Relaxed structures from a DFT study of N on Si's site next to a vacancy of Si in Si (Fd-3m)

They can include metastable forms, forms that only their symmetry keeps from distorting, and reference structures, such as a clean host or a free molecule. Many lattices were held, and may come from another functional. Learned potentials proposed many of the starting structures, and made any amorphous part.

A supercell with the defect (1 N and 214 Si atoms, net moment 1 μB), relaxed in r2SCAN:
215
Lattice="16.3327 0 0 0 0 16.3327 0 -16.3327 0" pbc="T T T"
Si 6.12 -15.658 0.646
Si 0.675 -10.213 0.646
Si 11.585 -15.665 0.668
Si 0.697 -15.636 0.697
Si 14.303 -12.952 0.653
Si 3.405 -12.928 0.656
Si 8.855 -12.943 0.676
Si 6.123 -10.21 0.679
Si 11.572 -10.228 0.68
Si 3.39 -7.478 0.676
Si 8.834 -7.498 0.688
Si 14.281 -7.479 0.676
Si 6.104 -4.76 0.68
Si 11.541 -4.792 0.731
Si 0.667 -4.748 0.668
Si 8.854 -2.051 0.676
Si 3.38 -2.029 0.653
Si 14.289 -2.044 0.687
Si 4.778 -14.287 2.017
Si 10.224 -14.302 2.035
Si 15.66 -14.281 2.045
Si 2.046 -11.555 2.017
Si 7.494 -11.572 2.035
Si 12.942 -11.591 2.031
Si 10.208 -8.861 2.041
Si 4.76 -8.838 2.034
Si 15.653 -8.842 2.034
Si 2.031 -6.109 2.035
Si 7.472 -6.124 2.041
Si 4.742 -3.39 2.031
Si 15.649 -3.398 2.048
Si 2.051 -0.673 2.045
Si 7.491 -0.679 2.034
Si 12.934 -0.683 2.048
Si 12.926 -6.142 2.068
Si 10.19 -3.407 2.068
Si 8.877 -15.663 3.413
Si 14.299 -15.65 3.402
Si 3.425 -15.643 3.39
Si 0.69 -12.908 3.39
Si 6.137 -12.933 3.395
Si 11.582 -12.946 3.407
Si 3.4 -10.196 3.395
Si 8.851 -10.217 3.407
Si 14.297 -10.218 3.398
Si 0.67 -7.456 3.412
Si 6.116 -7.482 3.407
Si 11.563 -7.507 3.418
Si 3.386 -4.75 3.407
Si 8.825 -4.769 3.418
Si 14.29 -4.762 3.412
Si 0.682 -2.034 3.402
Si 6.115 -2.035 3.398
Si 11.571 -2.043 3.412
Si 2.069 -14.264 4.732
Si 4.776 -11.557 4.75
Si 7.509 -14.294 4.758
Si 12.946 -14.301 4.779
Si 10.221 -11.578 4.765
Si 15.664 -11.566 4.773
Si 12.935 -8.863 4.773
Si 2.039 -8.824 4.758
Si 7.488 -8.845 4.762
Si 4.755 -6.112 4.765
Si 10.2 -6.133 4.769
Si 15.652 -6.081 4.807
Si 2.031 -3.387 4.779
Si 7.469 -3.398 4.773
Si 12.931 -3.402 4.768
Si 4.767 -0.668 4.772
Si 10.252 -0.681 4.807
Si 15.663 -0.67 4.763
Si 6.151 -15.65 6.124
Si 0.713 -15.62 6.086
Si 3.42 -12.912 6.113
Si 8.872 -12.944 6.134
Si 14.307 -12.944 6.136
Si 0.682 -10.181 6.124
Si 6.131 -10.202 6.127
Si 11.579 -10.229 6.142
Si 3.388 -7.46 6.133
Si 8.842 -7.491 6.137
Si 14.288 -7.481 6.129
Si 6.104 -4.753 6.142
Si 11.565 -4.767 6.121
Si 3.388 -2.025 6.136
Si 8.852 -2.044 6.129
Si 14.295 -2.037 6.121
Si 11.651 -15.67 6.2
Si 0.662 -4.682 6.199
Si 4.797 -14.27 7.467
Si 10.242 -14.31 7.502
Si 15.701 -14.297 7.482
Si 7.507 -11.568 7.482
Si 12.949 -11.595 7.503
Si 2.062 -11.536 7.467
Si 10.216 -8.853 7.493
Si 4.764 -8.826 7.482
Si 15.65 -8.829 7.498
Si 2.023 -6.09 7.502
Si 7.479 -6.116 7.493
Si 12.929 -6.112 7.486
Si 4.738 -3.383 7.503
Si 10.221 -3.404 7.486
Si 7.504 -0.683 7.498
Si 2.035 -0.632 7.482
Si 15.64 -3.266 7.595
Si 13.066 -0.693 7.595
Si 3.43 -15.623 8.816
Si 0.71 -12.903 8.816
Si 6.148 -12.924 8.847
Si 3.409 -10.185 8.847
Si 8.882 -15.669 8.867
Si 11.659 -13.025 8.872
Si 8.874 -10.232 8.858
Si 14.298 -10.21 8.853
Si 0.664 -7.451 8.867
Si 6.101 -7.459 8.858
Si 11.573 -7.482 8.852
Si 8.851 -4.76 8.852
Si 3.308 -4.673 8.872
Si 14.273 -4.727 8.859
Si 11.606 -2.06 8.859
Si 6.123 -2.035 8.853
Si 14.646 -15.797 8.98
Si 0.535 -1.686 8.981
N 15.979 -0.353 9.878
Si 13.085 -14.433 10.223
Si 2.039 -14.294 10.165
Si 7.507 -14.302 10.206
Si 4.759 -11.573 10.197
Si 10.263 -11.624 10.206
Si 15.665 -11.576 10.2
Si 7.477 -8.856 10.204
Si 2.031 -8.826 10.206
Si 12.931 -8.848 10.211
Si 4.709 -6.07 10.206
Si 10.192 -6.14 10.212
Si 15.622 -6.079 10.222
Si 7.485 -3.401 10.211
Si 12.887 -3.446 10.236
Si 1.9 -3.248 10.224
Si 4.757 -0.668 10.2
Si 10.253 -0.71 10.223
Si 0.538 -15.795 11.219
Si 11.76 -15.845 11.587
Si 6.13 -15.654 11.563
Si 8.911 -12.991 11.571
Si 3.391 -12.942 11.554
Si 14.304 -12.944 11.566
Si 0.678 -10.203 11.563
Si 6.116 -10.216 11.568
Si 11.576 -10.221 11.57
Si 8.832 -7.501 11.574
Si 14.277 -7.473 11.574
Si 3.341 -7.422 11.571
Si 6.112 -4.757 11.57
Si 11.544 -4.788 11.59
Si 0.488 -4.572 11.587
Si 8.86 -2.055 11.574
Si 3.388 -2.028 11.566
Si 15.651 -14.413 12.802
Si 1.92 -0.682 12.802
Si 10.318 -14.396 12.909
Si 4.755 -14.296 12.914
Si 2.037 -11.578 12.913
Si 7.51 -11.601 12.917
Si 12.942 -11.581 12.923
Si 10.202 -8.863 12.929
Si 4.732 -8.823 12.917
Si 15.646 -8.839 12.922
Si 7.47 -6.131 12.929
Si 12.907 -6.136 12.95
Si 1.937 -6.015 12.909
Si 4.751 -3.391 12.923
Si 10.196 -3.426 12.95
Si 15.339 -3.155 12.937
Si 13.177 -0.994 12.937
Si 7.494 -0.687 12.922
Si 3.327 -15.659 14.208
Si 0.673 -13.005 14.208
Si 8.878 -15.673 14.274
Si 14.318 -15.726 14.253
Si 11.59 -12.96 14.277
Si 6.127 -12.942 14.279
Si 3.391 -10.205 14.279
Si 8.846 -10.227 14.291
Si 14.294 -10.214 14.283
Si 0.66 -7.455 14.274
Si 6.106 -7.487 14.291
Si 11.555 -7.505 14.304
Si 8.828 -4.778 14.304
Si 3.372 -4.743 14.277
Si 14.235 -4.732 14.299
Si 11.6 -2.098 14.299
Si 0.607 -2.015 14.253
Si 6.118 -2.038 14.283
Si 2.038 -14.294 15.627
Si 7.505 -14.302 15.631
Si 12.952 -14.331 15.617
Si 4.769 -11.563 15.636
Si 10.219 -11.593 15.64
Si 15.662 -11.609 15.6
Si 7.479 -8.854 15.646
Si 2.031 -8.828 15.631
Si 4.74 -6.114 15.64
Si 15.635 -6.1 15.64
Si 2.002 -3.381 15.617
Si 4.723 -0.671 15.6
Si 10.232 -0.697 15.64
Si 12.931 -8.86 15.655
Si 10.195 -6.137 15.667
Si 7.472 -3.402 15.655
Si 12.894 -3.439 15.719
Si 15.671 -0.662 15.687

A supercell with the defect (1 N and 62 Si atoms, net moment 1 μB), relaxed in r2SCAN:
63
Lattice="10.8884 0 0 0 0 10.8885 0 -10.8885 0" pbc="T T T"
Si 5.98 -10.354 0.338
Si 0.8 -10.324 0.682
Si 3.401 -7.486 0.684
Si 8.821 -7.511 0.678
Si 0.652 -4.792 0.695
Si 6.008 -4.643 0.683
Si 8.847 -2.044 0.685
Si 4.762 -8.945 1.921
Si 7.388 -0.684 1.921
Si 10.248 -8.897 2.019
Si 2.027 -6.143 2.049
Si 7.435 -6.084 2.019
Si 10.189 -3.419 2.05
Si 4.587 -3.283 2.076
Si 2.158 -0.857 2.074
Si 8.814 -10.225 3.335
Si 6.107 -7.519 3.335
Si 3.429 -10.254 3.375
Si 0.676 -7.517 3.404
Si 3.361 -4.767 3.423
Si 8.816 -4.769 3.405
Si 0.677 -2.085 3.423
Si 6.081 -2.017 3.377
Si 2.057 -8.875 4.749
Si 7.506 -8.826 4.716
Si 4.769 -6.13 4.767
Si 10.203 -6.13 4.753
Si 2.016 -3.429 4.813
Si 7.459 -3.387 4.751
Si 4.786 -0.659 4.793
Si 10.203 -0.676 4.767
Si 6.165 -10.167 6.11
Si 3.407 -7.513 6.134
Si 8.853 -7.48 6.12
Si 3.401 -2.043 6.128
Si 8.819 -2.037 6.134
Si 0.743 -10.23 6.162
Si 0.653 -4.79 6.158
Si 6.103 -4.701 6.163
Si 4.811 -8.841 7.499
Si 10.253 -8.836 7.471
Si 2.052 -6.135 7.497
Si 7.496 -6.08 7.472
Si 10.195 -3.393 7.496
Si 7.492 -0.631 7.498
Si 4.757 -3.283 7.585
Si 2.161 -0.687 7.585
Si 8.892 -10.184 8.837
Si 6.147 -7.44 8.837
Si 0.741 -7.537 8.871
Si 3.393 -4.736 8.86
Si 8.795 -4.704 8.871
Si 0.704 -2.051 8.857
Si 3.749 -10.351 8.987
Si 5.982 -1.695 8.988
N 5.094 -0.35 9.876
Si 2.173 -8.956 10.215
Si 7.478 -8.854 10.168
Si 4.754 -6.101 10.209
Si 10.188 -6.146 10.203
Si 1.996 -3.443 10.227
Si 7.377 -3.272 10.216
Si 10.23 -0.689 10.208

A supercell with the defect (1 N and 62 Si atoms, net moment 1 μB), relaxed in HSE06:
63
Lattice="10.8884 0 0 0 0 10.8885 0 -10.8885 0" pbc="T T T"
Si 5.982 -10.352 0.33
Si 0.82 -10.345 0.686
Si 3.4 -7.486 0.685
Si 8.82 -7.513 0.68
Si 0.645 -4.799 0.696
Si 5.986 -4.624 0.688
Si 8.846 -2.044 0.686
Si 4.763 -8.947 1.917
Si 7.386 -0.682 1.918
Si 10.256 -8.907 2.015
Si 2.024 -6.144 2.05
Si 7.425 -6.076 2.015
Si 10.188 -3.421 2.05
Si 4.547 -3.247 2.081
Si 2.194 -0.897 2.08
Si 8.814 -10.227 3.333
Si 6.106 -7.518 3.333
Si 3.436 -10.259 3.377
Si 0.674 -7.521 3.405
Si 3.353 -4.766 3.427
Si 8.812 -4.771 3.405
Si 0.678 -2.092 3.427
Si 6.076 -2.01 3.38
Si 2.059 -8.878 4.745
Si 7.51 -8.823 4.711
Si 7.456 -3.386 4.746
Si 4.768 -6.127 4.764
Si 10.202 -6.131 4.751
Si 2.013 -3.432 4.821
Si 4.792 -0.653 4.801
Si 10.206 -0.676 4.763
Si 6.173 -10.159 6.113
Si 3.407 -7.514 6.13
Si 8.853 -7.48 6.121
Si 3.402 -2.043 6.129
Si 8.819 -2.036 6.13
Si 0.745 -10.232 6.162
Si 0.649 -4.795 6.162
Si 6.101 -4.699 6.162
Si 4.816 -8.834 7.497
Si 10.256 -8.836 7.469
Si 2.051 -6.14 7.496
Si 7.496 -6.077 7.469
Si 10.191 -3.393 7.496
Si 7.499 -0.628 7.496
Si 4.758 -3.279 7.586
Si 2.164 -0.686 7.587
Si 8.898 -10.184 8.839
Si 6.148 -7.434 8.84
Si 0.742 -7.542 8.873
Si 3.393 -4.739 8.856
Si 8.79 -4.702 8.874
Si 0.703 -2.052 8.855
Si 3.758 -10.348 8.983
Si 5.985 -1.686 8.984
N 5.097 -0.346 9.872
Si 2.178 -8.961 10.217
Si 7.481 -8.852 10.165
Si 4.752 -6.097 10.211
Si 10.183 -6.149 10.201
Si 1.988 -3.453 10.222
Si 7.371 -3.266 10.218
Si 10.235 -0.692 10.21

A supercell with the defect (1 N and 62 Si atoms, net moment 1 μB), relaxed in PBEsol:
63
Lattice="10.8884 0 0 0 0 10.8885 0 -10.8885 0" pbc="T T T"
Si 5.982 -10.351 0.334
Si 0.817 -10.345 0.69
Si 3.399 -7.487 0.685
Si 8.823 -7.509 0.68
Si 0.658 -4.786 0.688
Si 5.988 -4.626 0.69
Si 8.846 -2.045 0.685
Si 4.764 -8.95 1.918
Si 7.382 -0.681 1.918
Si 10.254 -8.907 2.014
Si 2.023 -6.142 2.048
Si 7.425 -6.077 2.014
Si 10.19 -3.422 2.048
Si 4.534 -3.244 2.057
Si 2.196 -0.909 2.057
Si 8.812 -10.228 3.33
Si 6.105 -7.52 3.331
Si 3.43 -10.265 3.368
Si 0.673 -7.52 3.402
Si 3.359 -4.764 3.421
Si 8.813 -4.771 3.403
Si 0.68 -2.087 3.421
Si 6.069 -2.016 3.37
Si 2.055 -8.881 4.742
Si 7.509 -8.823 4.711
Si 7.453 -3.389 4.743
Si 4.772 -6.127 4.763
Si 10.202 -6.131 4.75
Si 2.014 -3.432 4.818
Si 4.789 -0.655 4.8
Si 10.205 -0.671 4.763
Si 6.17 -10.16 6.113
Si 3.408 -7.515 6.129
Si 8.853 -7.48 6.121
Si 3.401 -2.044 6.129
Si 8.817 -2.036 6.128
Si 0.748 -10.234 6.164
Si 0.65 -4.794 6.162
Si 6.098 -4.697 6.164
Si 4.81 -8.839 7.501
Si 10.256 -8.836 7.469
Si 2.051 -6.139 7.499
Si 7.496 -6.077 7.469
Si 10.192 -3.393 7.498
Si 7.494 -0.631 7.5
Si 4.759 -3.281 7.591
Si 2.163 -0.686 7.591
Si 8.898 -10.184 8.839
Si 6.147 -7.435 8.839
Si 0.745 -7.543 8.876
Si 3.387 -4.73 8.865
Si 8.79 -4.701 8.876
Si 0.712 -2.057 8.862
Si 3.751 -10.355 8.989
Si 5.98 -1.693 8.988
N 5.096 -0.349 9.878
Si 2.175 -8.965 10.216
Si 7.481 -8.851 10.168
Si 4.751 -6.097 10.211
Si 10.19 -6.144 10.198
Si 7.368 -3.269 10.216
Si 10.234 -0.693 10.21
Si 2.032 -3.409 10.266

A supercell with the defect (1 N and 62 Si atoms, net moment 1 μB), relaxed in RPBE:
63
Lattice="10.8884 0 0 0 0 10.8885 0 -10.8885 0" pbc="T T T"
Si 5.983 -10.351 0.344
Si 0.827 -10.355 0.692
Si 3.4 -7.487 0.685
Si 8.825 -7.508 0.681
Si 0.658 -4.786 0.688
Si 5.977 -4.616 0.693
Si 8.847 -2.044 0.685
Si 4.763 -8.949 1.922
Si 7.384 -0.682 1.922
Si 10.259 -8.911 2.013
Si 2.025 -6.141 2.048
Si 7.421 -6.072 2.013
Si 10.191 -3.421 2.049
Si 4.509 -3.216 2.047
Si 2.225 -0.934 2.046
Si 8.814 -10.227 3.331
Si 6.105 -7.518 3.331
Si 3.431 -10.27 3.367
Si 0.675 -7.52 3.401
Si 3.359 -4.757 3.417
Si 8.812 -4.77 3.402
Si 0.687 -2.086 3.416
Si 6.065 -2.016 3.369
Si 2.058 -8.883 4.741
Si 7.51 -8.823 4.711
Si 10.201 -6.132 4.749
Si 7.451 -3.387 4.742
Si 4.771 -6.123 4.759
Si 2.013 -3.432 4.819
Si 4.792 -0.653 4.801
Si 10.21 -0.673 4.758
Si 6.172 -10.158 6.115
Si 3.408 -7.512 6.126
Si 8.853 -7.479 6.12
Si 3.402 -2.042 6.129
Si 8.82 -2.035 6.125
Si 0.747 -10.234 6.161
Si 0.649 -4.794 6.161
Si 6.099 -4.698 6.162
Si 4.81 -8.836 7.501
Si 10.256 -8.837 7.469
Si 2.05 -6.138 7.499
Si 7.496 -6.077 7.469
Si 10.193 -3.393 7.498
Si 7.496 -0.632 7.5
Si 4.758 -3.284 7.589
Si 2.16 -0.686 7.588
Si 8.899 -10.184 8.841
Si 6.148 -7.434 8.841
Si 0.744 -7.543 8.875
Si 3.388 -4.73 8.865
Si 8.791 -4.701 8.875
Si 0.712 -2.057 8.863
Si 3.742 -10.351 8.986
Si 5.983 -1.701 8.986
N 5.081 -0.363 9.891
Si 2.172 -8.964 10.218
Si 7.481 -8.851 10.171
Si 4.751 -6.096 10.213
Si 10.19 -6.144 10.197
Si 7.369 -3.272 10.219
Si 10.236 -0.693 10.212
Si 2.032 -3.409 10.265
